Relaxed surfaces of TiMnCo (Imma)

Miller indices refer to the conventional cell with roughly a = 4.8 Å, b = 4.8 Å, c = 6.8 Å. A slab's termination, or an adsorbate's site, needn't be the most stable one. Unless it was free, the lattice is the bulk crystal's, which may come from another functional.

A (011) slab (6 Co, 6 Mn and 6 Ti atoms, net moment 20.7 μB), relaxed in r2SCAN with the first 6 atoms held:
18
Lattice="4.8241 0 0 2.4305 4.1671 0 0 0 25.3364" pbc="T T F"
Mn 0 0 11.389
Co 2.412 0 11.389
Co 1.215 2.084 11.389
Ti 3.765 2.163 12.869
Mn 1.342 0.771 13.408
Ti 6.172 3.545 13.947
Mn 5.018 2.882 6.849
Co 3.817 0.845 7.721
Co 2.653 2.872 7.721
Ti 1.192 0.685 8.76
Mn 5.86 3.366 9.348
Ti 3.528 2.027 9.956
Co 5.097 1.547 15.436
Mn 2.7 1.551 15.429
Co 3.904 3.624 15.436
Ti 6.431 3.694 16.798
Mn 4.02 2.309 17.588
Ti 1.58 0.907 17.727

A (011) slab (12 Co, 12 Mn and 12 Ti atoms, net moment 39.4 μB), relaxed in r2SCAN with the first 16 atoms held:
36
Lattice="4.8241 0 0 -0.0369 8.3341 0 0 0 26.8168" pbc="T T F"
Ti 1.335 2.004 11.389
Ti 3.729 6.171 11.389
Mn 3.735 3.396 11.928
Mn 1.305 7.563 11.928
Ti 3.742 0.622 12.467
Ti 1.311 4.789 12.467
Co 1.468 0.542 13.947
Mn 0.253 2.626 13.947
Co 2.665 2.626 13.947
Co 3.862 4.709 13.947
Co 0.234 6.793 13.947
Mn 2.646 6.793 13.947
Ti 4.018 0.463 15.428
Ti 1.588 4.63 15.428
Mn 1.594 1.855 15.967
Mn 3.988 6.022 15.967
Ti 1.052 7.736 7.625
Mn 0.975 4.998 7.746
Mn 3.474 0.785 7.765
Ti 1.062 2.103 8.646
Ti 3.472 6.406 8.573
Mn 4.819 0.015 9.923
Co 3.599 2.081 9.897
Co -0.003 4.169 9.874
Mn 2.404 4.184 9.882
Co 1.179 6.244 9.899
Co 2.397 8.332 9.926
Ti 1.561 7.423 16.445
Ti 4.023 3.245 16.53
Co 2.651 5.17 17.791
Co 0.607 0.913 17.93
Co 1.512 3.153 17.923
Mn 3.005 1.158 18.043
Co 4.026 7.357 17.955
Mn 0.264 5.239 18.169
Ti 1.991 7.102 19.145

A (010) slab (10 Co, 10 Mn and 10 Ti atoms, net moment 32.3 μB), relaxed in r2SCAN with the first 12 atoms held:
30
Lattice="4.8056 0 0 0 6.6411 0 0 0 26.1481" pbc="T T F"
Co 1.201 1.66 11.166
Co 3.604 1.66 11.166
Ti 0 4.094 11.166
Ti 2.403 5.867 11.166
Mn 0 0 12.438
Mn 2.403 3.321 12.438
Ti 2.403 0.774 13.71
Ti 0 2.547 13.71
Co 1.201 4.981 13.71
Co 3.604 4.981 13.71
Mn 0 0 14.982
Mn 2.403 3.321 14.982
Mn 0 0.169 7.221
Mn 2.403 3.151 7.221
Co 1.201 4.981 8.551
Co 3.604 4.981 8.551
Ti 2.403 0.743 8.732
Ti 0 2.578 8.732
Mn 2.403 3.335 9.841
Mn 0 6.627 9.841
Co 1.201 1.66 16.216
Co 3.604 1.66 16.216
Ti 0 4.11 16.233
Ti 2.403 5.852 16.233
Mn 0 0.041 17.561
Mn 2.403 3.28 17.561
Ti 2.403 0.794 18.61
Ti 0 2.526 18.61
Co 1.201 4.981 18.663
Co 3.604 4.981 18.663

A (013) slab (24 Co, 24 Mn and 24 Ti atoms, net moment 78.8 μB), relaxed in r2SCAN:
72
Lattice="4.8056 0 0 0 16.6462 0 0 0 26.8794" pbc="T T F"
Mn 0 0.072 7.278
Mn 2.403 6.26 8.227
Mn 0 14.314 8.222
Ti 0 4.527 8.34
Ti 2.403 12.68 8.334
Co 1.174 1.867 8.422
Co 3.632 1.867 8.422
Co 1.304 9.924 8.561
Co 3.501 9.924 8.561
Ti 2.403 15.836 8.629
Ti 0 7.577 8.741
Mn 0 11.91 9.348
Mn 2.403 3.704 9.371
Ti 0 16.462 10.174
Co 1.212 5.542 10.308
Co 3.594 5.542 10.308
Ti 2.403 8.177 10.278
Co 1.192 13.778 10.337
Co 3.614 13.778 10.337
Mn 2.403 1.318 10.396
Mn 0 9.657 10.509
Ti 0 2.765 10.6
Ti 2.403 11.102 10.673
Mn 0 7.32 11.434
Mn 2.403 15.617 11.377
Ti 2.403 3.503 12.189
Ti 0 11.839 12.248
Mn 0 4.972 12.334
Co 1.198 0.795 12.418
Co 3.608 0.795 12.418
Mn 2.403 13.305 12.407
Co 1.204 9.129 12.507
Co 3.602 9.129 12.507
Ti 2.403 6.459 12.639
Ti 0 14.787 12.624
Mn 0 2.644 13.403
Mn 2.403 10.978 13.476
Ti 0 7.164 14.24
Ti 2.403 15.481 14.255
Co 1.199 4.494 14.373
Co 3.607 4.494 14.373
Mn 0 0.317 14.472
Mn 2.403 8.65 14.545
Co 1.205 12.827 14.462
Co 3.601 12.827 14.462
Ti 2.403 1.783 14.631
Ti 0 10.119 14.69
Mn 2.403 6.302 15.445
Mn 0 14.652 15.503
Ti 0 2.52 16.206
Ti 2.403 10.857 16.279
Mn 2.403 3.965 16.37
Mn 0 12.304 16.483
Co 1.211 16.49 16.543
Co 3.595 16.49 16.543
Ti 0 5.446 16.601
Co 1.191 8.08 16.571
Co 3.614 8.08 16.571
Ti 2.403 13.807 16.705
Mn 2.403 1.712 17.531
Mn 0 9.918 17.509
Ti 2.403 6.045 18.139
Co 1.099 3.698 18.318
Co 3.707 3.698 18.318
Ti 0 14.432 18.251
Ti 0 0.942 18.545
Ti 2.403 9.096 18.539
Co 1.229 11.755 18.458
Co 3.576 11.755 18.458
Mn 0 7.362 18.652
Mn 2.403 15.954 18.657
Mn 2.403 13.55 19.601

A (031) slab (32 Co, 32 Mn and 32 Ti atoms, net moment 103.7 μB), relaxed in r2SCAN:
96
Lattice="4.8056 0 0 0 20.5627 0 0 0 27.8462" pbc="T T F"
Mn 0 0.181 7.327
Ti 0 16.538 7.806
Ti 2.403 6.067 7.857
Mn 2.403 3.046 8.029
Mn 0 13.506 8.05
Co 1.231 18.697 8.235
Co 3.574 18.697 8.235
Co 1.221 8.356 8.274
Co 3.585 8.356 8.274
Ti 2.403 0.403 8.928
Mn 0 6.414 8.941
Ti 0 10.74 8.921
Mn 2.403 16.754 8.992
Ti 0 2.144 9.348
Ti 2.403 12.437 9.344
Co 1.204 4.472 9.76
Co 3.602 4.472 9.76
Mn 2.403 9.729 9.784
Co 1.202 14.792 9.783
Co 3.603 14.792 9.783
Mn 0 19.95 9.819
Ti 2.403 6.904 10.452
Ti 0 17.177 10.471
Mn 2.403 2.578 10.624
Mn 0 12.877 10.611
Ti 0 8.57 10.824
Ti 2.403 18.852 10.905
Mn 0 5.782 11.425
Co 1.201 0.66 11.494
Co 3.604 0.66 11.494
Co 1.199 10.955 11.484
Co 3.607 10.955 11.484
Mn 2.403 16.066 11.453
Ti 0 3.019 12.074
Ti 2.403 13.299 12.087
Mn 2.403 9.031 12.269
Mn 0 19.306 12.291
Ti 2.403 4.734 12.491
Ti 0 15.01 12.519
Mn 2.403 1.969 13.107
Co 1.198 7.102 13.08
Co 3.608 7.102 13.08
Mn 0 12.244 13.111
Co 1.205 17.374 13.106
Co 3.601 17.374 13.106
Ti 0 9.468 13.688
Ti 2.403 19.752 13.713
Mn 0 5.179 13.909
Mn 2.403 15.453 13.937
Ti 0 0.881 14.133
Ti 2.403 11.164 14.158
Co 1.198 3.259 14.741
Co 3.608 3.259 14.741
Mn 2.403 8.388 14.735
Mn 0 18.663 14.74
Co 1.205 13.531 14.766
Co 3.6 13.531 14.766
Ti 2.403 5.622 15.327
Ti 0 15.898 15.355
Mn 2.403 1.327 15.555
Mn 0 11.601 15.577
Ti 0 7.334 15.759
Ti 2.403 17.613 15.772
Mn 0 4.566 16.393
Co 1.204 9.678 16.362
Co 3.602 9.678 16.362
Mn 2.403 14.85 16.421
Co 1.201 19.973 16.352
Co 3.604 19.973 16.352
Ti 0 1.78 16.941
Ti 2.403 12.063 17.022
Mn 2.403 7.755 17.235
Mn 0 18.054 17.223
Ti 2.403 3.455 17.375
Ti 0 13.729 17.394
Mn 2.403 0.682 18.027
Co 1.2 5.84 18.063
Co 3.605 5.84 18.063
Mn 0 10.904 18.062
Co 1.199 16.161 18.086
Co 3.607 16.161 18.086
Ti 0 8.196 18.502
Ti 2.403 18.488 18.498
Mn 0 3.878 18.855
Ti 2.403 9.893 18.925
Mn 2.403 14.218 18.905
Ti 0 20.229 18.918
Co 1.172 1.935 19.611
Co 3.634 1.935 19.611
Co 1.182 12.276 19.572
Co 3.624 12.276 19.572
Mn 2.403 7.127 19.796
Mn 0 17.587 19.817
Ti 2.403 4.095 20.04
Ti 0 14.565 19.989
Mn 2.403 20.452 20.519
